Relaxed structures from a DFT study of these cases:
- the reaction N-[C4H8O]* + Hf(NMe2)4 → N-Hf(NMe2)3* + [C4H8O]NMe2* (Hf(NMe2)4 = tetrakis(dimethylamido)hafnium) at a full inhibitor layer of butanal (bound by butanal → C4H8O*; 0.9 per nm²) on amorphous Si3N4 with 4.3 NH2 and 4.3 NH per nm²
- the reaction N-H* + Hf(NMe2)4 → N-Hf(NMe2)3* + HNMe2 (Hf(NMe2)4 = tetrakis(dimethylamido)hafnium) at a full inhibitor layer of butanal (bound by butanal → C4H8O*; 0.9 per nm²) on amorphous Si3N4 with 4.3 NH2 and 4.3 NH per nm²
- tetrakis(dimethylamido)hafnium adsorbed on a full inhibitor layer of butanal (bound by butanal → C4H8O*; 0.9 per nm²) on amorphous Si3N4 with 4.3 NH2 and 4.3 NH per nm²

They can include metastable forms and reference structures, such as a clean host or a free molecule. Learned potentials proposed many of the starting structures, and made any amorphous part.

A slab (C12H60HfN50OSi31), relaxed in r2SCAN+rVV10 with the first 39 atoms held:
155
Lattice="10.7284 0 0 0.5929 10.8538 0 0 0 27.5" pbc="T T F"
H 2.188 4.547 6
H 5.754 2.33 6.18
H 10.494 4.261 6.169
H 3.997 7.335 6.398
H 6.981 8.052 6.417
H 3.483 2.948 6.589
H 6.258 10.457 6.727
H 5.228 4.859 6.786
Si 1.007 4.577 6.898
H 1.956 8.568 7.009
H 10.335 1.802 7.178
N 3.734 6.919 7.282
Si 5.192 1.868 7.478
N 3.711 2.662 7.536
N 8.811 6.255 7.483
H 2.967 10.382 7.474
N 5.474 0.144 7.553
H 8.732 0.884 7.605
H 11.187 8.916 7.608
N 0.959 6.191 7.706
Si 7.428 7.49 7.714
N 8.138 0.096 7.828
Si 4.791 5.75 7.882
Si 2.231 7.385 7.867
N 10.335 8.554 8.019
N 1.193 3.546 8.275
Si 10.277 6.88 8.401
N 3.258 10.443 8.433
Si 10.619 2.415 8.501
N 6.178 6.616 8.522
Si 6.697 0.455 8.707
N 6.376 2.136 8.839
Si 2.889 3.427 8.774
Si 9.291 9.658 8.783
Si 8.696 4.95 8.914
N 7.897 8.588 8.904
N 9.094 3.269 8.985
N 3.942 4.813 9.137
N 2.371 7.853 9.543
Si 2.216 0.804 9.604
N 0.509 1.122 9.609
Si 3.447 9.271 9.65
Si 7.498 3.033 9.835
N 9.794 5.998 9.794
N 7.277 4.749 9.895
N 3.054 2.266 9.999
N 4.976 8.699 9.953
Si 6.624 8.947 9.987
Si 6.391 6.193 10.205
N 7.159 10.538 10.316
N 9.769 10.391 10.362
Si 3.89 5.099 10.82
N 3.291 10.566 10.827
Si 10.589 0.188 11.067
Si 1.982 7.117 11.136
N 6.878 7.648 11.131
N 4.977 6.286 11.191
N 2.289 5.378 11.332
N 7.8 2.456 11.446
Si 10.033 5.78 11.451
Si 8.458 10.267 11.475
Si 3.641 2.468 11.615
N 4.639 3.801 11.586
Si 4.81 7.965 11.576
N 10.504 4.136 11.765
N 0.399 7.076 11.845
N 3.109 8.077 12.032
N 4.746 1.264 12.15
Si 4.341 10.736 12.237
N 10.509 1.404 12.308
Si 9.444 2.796 12.252
N 8.868 8.792 12.29
N 0.875 9.682 12.253
Si 1.403 4.269 12.405
Si 6.45 1.741 12.495
H 5.067 4.055 12.468
N 8.698 6.035 12.494
N 2.233 2.75 12.613
Si 7.817 7.474 12.555
N 5.227 9.311 12.646
Si 10.491 8.459 12.662
N 7.307 0.298 12.816
H 6.183 9.585 12.851
H 8.435 5.249 13.081
Si 2.365 9.296 13.111
N 2.422 0.061 13.348
Si 1.303 1.416 13.29
H 8.076 10.802 13.741
H 3.623 6.217 13.753
N 6.227 2.725 13.868
N 9.032 3.297 13.869
N 1.108 4.846 14.022
N 6.906 7.392 13.992
H 6.863 3.454 14.147
H 0.605 5.726 14.083
H 5.239 5.646 14.167
H 6.103 7.951 14.234
H 9.815 3.79 14.294
H 3.858 4.556 14.349
H 1.863 7.598 14.341
O 10.439 8.055 14.292
H 5.344 2.729 14.352
H 8.658 2.607 14.507
C 4.182 5.606 14.46
N 2.371 8.46 14.585
H 1.878 4.858 14.678
H 7.298 6.914 14.788
N 0.83 1.57 14.933
H 8.998 0.542 14.958
H 8.394 9.122 14.958
H 0.234 2.341 15.194
H 11.166 9.707 15.288
C 10.457 8.886 15.438
H 1.594 1.496 15.591
H 7.38 0.468 15.659
C 9.062 9.473 15.745
C 8.42 0.153 15.805
N 3.992 6.064 15.823
H 3.46 10.59 15.841
H 10.141 6.287 15.886
H 5.209 10.628 15.999
H 5.899 5.356 16.398
Hf 2.926 7.706 16.454
H 4.582 4.202 16.643
N 11.04 8.067 16.552
C 4.274 10.443 16.554
C 4.84 5.274 16.696
H 8.648 9.06 16.67
C 10.239 6.861 16.806
H 8.738 1.899 17.031
C 8.924 0.822 17.077
N 4.241 9.104 17.106
H 9.997 0.686 17.212
H 9.234 7.104 17.18
H 3.613 0.353 17.346
H 6.329 8.953 17.394
H 2.093 4.884 17.562
H 10.747 6.261 17.557
H 1.052 9.724 17.625
H 4.748 5.593 17.733
C 11.101 8.878 17.775
H 8.409 0.442 17.962
C 5.384 8.846 17.952
H 10.123 9.274 18.067
N 2.608 6.772 18.333
H 5.345 7.834 18.36
C 2.21 5.395 18.522
H 0.753 8.257 18.579
H 5.427 9.549 18.798
H 2.955 4.83 19.108
H 1.258 5.301 19.075
H 3.066 8.451 19.512
C 2.776 7.404 19.623
H 3.554 6.901 20.223
H 1.856 7.373 20.235
